Relaxed point defects in Se2Tl2Ca (R-3m)

Each is one defect in a periodic cell, named by the atoms that it adds and removes. Nearby atoms may have rearranged, and its site needn't be the most stable one. Unless it was free, the lattice is the bulk crystal's, which may come from another functional.

One interstitial H atom (Ca10HSe20Tl20, charge +1), loosely relaxed in r2SCAN+rVV10:
51
Lattice="-10.6221 3.6796 0 -4.2488 -4.9061 -9.482 -6.3732 -6.1327 9.482" pbc="T T T"
Ca -4.25 -4.905 -9.477
Se -12.747 -2.464 -7.796
Se -8.491 -2.443 -7.812
Tl -14.869 -3.681 -6.043
Tl -6.381 -3.672 -6.048
Tl -10.607 -3.613 -6.02
Tl -12.77 -0.02 -6.048
Tl -8.449 -4.958 -3.354
Tl -12.709 -4.901 -3.431
Tl -16.996 -4.848 -3.363
Tl -14.882 -1.236 -3.383
Tl -10.697 -1.201 -3.431
Tl -6.366 -1.225 -3.438
Se -14.861 -6.204 -1.719
Se -19.111 -6.119 -1.654
Se -8.56 -2.442 -1.728
Se -10.617 1.242 -1.668
Se -10.6 -6.135 -1.647
Se -12.77 -2.475 -1.631
Se -4.278 -2.458 -1.634
Se -6.287 -6.088 -1.464
Ca -17.003 -7.382 0.005
Ca -12.729 -7.387 0.006
Ca -14.788 -3.9 -0.006
Ca -10.632 -3.689 0.015
Ca -6.516 -3.502 -0.007
Ca -12.718 0.019 -0.043
Ca -8.52 0.021 0.003
Ca -4.253 0.014 0.009
Ca -8.495 -7.367 0.057
H -15.771 -1.736 0.307
Se -14.95 -1.266 1.579
Se -10.629 -8.603 1.672
Se -16.981 -4.928 1.701
Se -8.497 -4.884 1.703
Se -10.644 -1.236 1.67
Se -6.391 -1.172 1.721
Se -2.14 -1.245 1.677
Se -12.713 -4.924 1.751
Tl -4.269 -2.359 3.44
Tl -14.887 -6.164 3.477
Tl -10.588 -6.186 3.46
Tl -6.465 -6.193 3.483
Tl -12.672 -2.479 3.455
Tl -8.521 -2.441 3.474
Tl -10.634 -3.753 6.046
Tl -8.53 -7.392 6.087
Tl -14.861 -3.672 6.063
Tl -6.368 -3.687 6.07
Se -12.758 -4.922 7.816
Se -8.51 -4.91 7.795

One interstitial H atom (Ca10HSe20Tl20, charge -1), loosely relaxed in r2SCAN+rVV10:
51
Lattice="-10.6221 3.6796 0 -4.2488 -4.9061 -9.482 -6.3732 -6.1327 9.482" pbc="T T T"
Se -12.732 -2.488 -7.87
Se -8.513 -2.445 -7.816
Tl -14.823 -3.651 -6.088
Tl -6.38 -3.674 -6.084
Tl -10.662 -3.637 -6.075
Tl -12.752 0.256 -6.03
Tl -16.997 -4.912 -3.46
Tl -12.74 -4.926 -3.457
Tl -8.509 -4.926 -3.467
Tl -14.882 -1.193 -3.453
Tl -10.606 -1.195 -3.475
Tl -6.344 -1.235 -3.461
Se -19.125 -6.128 -1.691
Se -14.88 -6.14 -1.716
Se -10.621 -6.132 -1.69
Se -6.392 -6.137 -1.703
Se -8.49 -2.463 -1.719
Se -12.74 -2.438 -1.744
Se -4.285 -2.467 -1.617
Se -10.567 1.192 -1.632
Ca -16.998 -7.381 -0.039
Ca -8.503 -7.36 0.016
Ca -12.765 -7.315 -0.001
Ca -14.861 -3.666 -0.047
Ca -10.636 -3.658 -0.046
Ca -6.375 -3.687 -0.013
Ca -12.743 -0.01 -0.01
Ca -8.467 -0.026 -0.012
Ca -4.249 0.003 0.01
Ca -10.613 3.658 -0.003
Se -10.685 -8.616 1.593
Se -16.945 -4.944 1.573
Se -12.752 -4.87 1.599
Se -8.512 -4.835 1.578
Se -14.851 -1.232 1.615
Se -10.616 -1.224 1.66
Se -6.361 -1.226 1.676
Se -2.127 -1.241 1.676
Tl -6.602 -6.265 3.449
Tl -14.83 -6.082 3.369
Tl -12.775 -2.483 3.376
Tl -8.501 -2.465 3.397
Tl -4.262 -2.531 3.4
H -8.5 -7.356 3.502
Tl -10.388 -6.257 3.465
Tl -14.881 -3.675 6.035
Tl -10.59 -3.712 6.019
Tl -6.404 -3.705 6.053
Tl -8.493 -7.339 6.207
Se -12.725 -4.923 7.773
Se -8.502 -4.853 7.894

One interstitial H atom (Ca10HSe20Tl20, atomic moments summing to 0.4 μB), loosely relaxed in r2SCAN+rVV10:
51
Lattice="-10.6221 3.6796 0 -4.2488 -4.9061 -9.482 -6.3732 -6.1327 9.482" pbc="T T T"
Ca -14.864 -1.231 -9.467
Se -12.745 -2.457 -7.775
Se -8.489 -2.451 -7.809
Tl -14.899 -3.69 -6.028
Tl -10.589 -3.675 -6.018
Tl -6.383 -3.693 -6.04
Tl -12.761 -0.008 -6.039
Tl -12.715 -4.907 -3.425
Tl -8.471 -4.947 -3.433
Tl -17.045 -4.829 -3.421
Tl -14.882 -1.235 -3.399
Tl -10.665 -1.218 -3.431
Tl -6.398 -1.226 -3.417
Se -14.871 -6.186 -1.715
Se -8.565 -2.404 -1.665
Se -10.619 1.231 -1.659
Se -19.108 -6.125 -1.644
Se -10.606 -6.127 -1.643
Se -12.765 -2.464 -1.641
Se -4.271 -2.455 -1.644
Se -6.311 -6.097 -1.527
Ca -16.998 -7.377 0.011
Ca -12.731 -7.384 -0.004
Ca -8.498 -7.362 0.038
Ca -14.81 -3.868 -0.019
Ca -10.639 -3.678 0.027
Ca -6.507 -3.528 -0.013
Ca -12.735 0.01 -0.007
Ca -8.508 0.022 0.041
Ca -4.248 0.002 0.019
H -15.755 -1.764 0.274
Se -14.987 -1.273 1.547
Se -10.624 -8.597 1.681
Se -16.986 -4.925 1.69
Se -12.734 -4.932 1.7
Se -8.508 -4.895 1.697
Se -10.645 -1.224 1.689
Se -6.369 -1.216 1.725
Se -2.129 -1.237 1.673
Tl -10.629 -6.151 3.456
Tl -6.424 -6.16 3.469
Tl -14.868 -6.149 3.458
Tl -4.18 -2.483 3.516
Tl -12.72 -2.41 3.521
Tl -8.513 -2.448 3.463
Tl -10.632 -3.733 6.039
Tl -8.512 -7.371 6.082
Tl -14.863 -3.666 6.059
Tl -6.338 -3.664 6.058
Se -12.753 -4.919 7.834
Se -8.482 -4.918 7.812
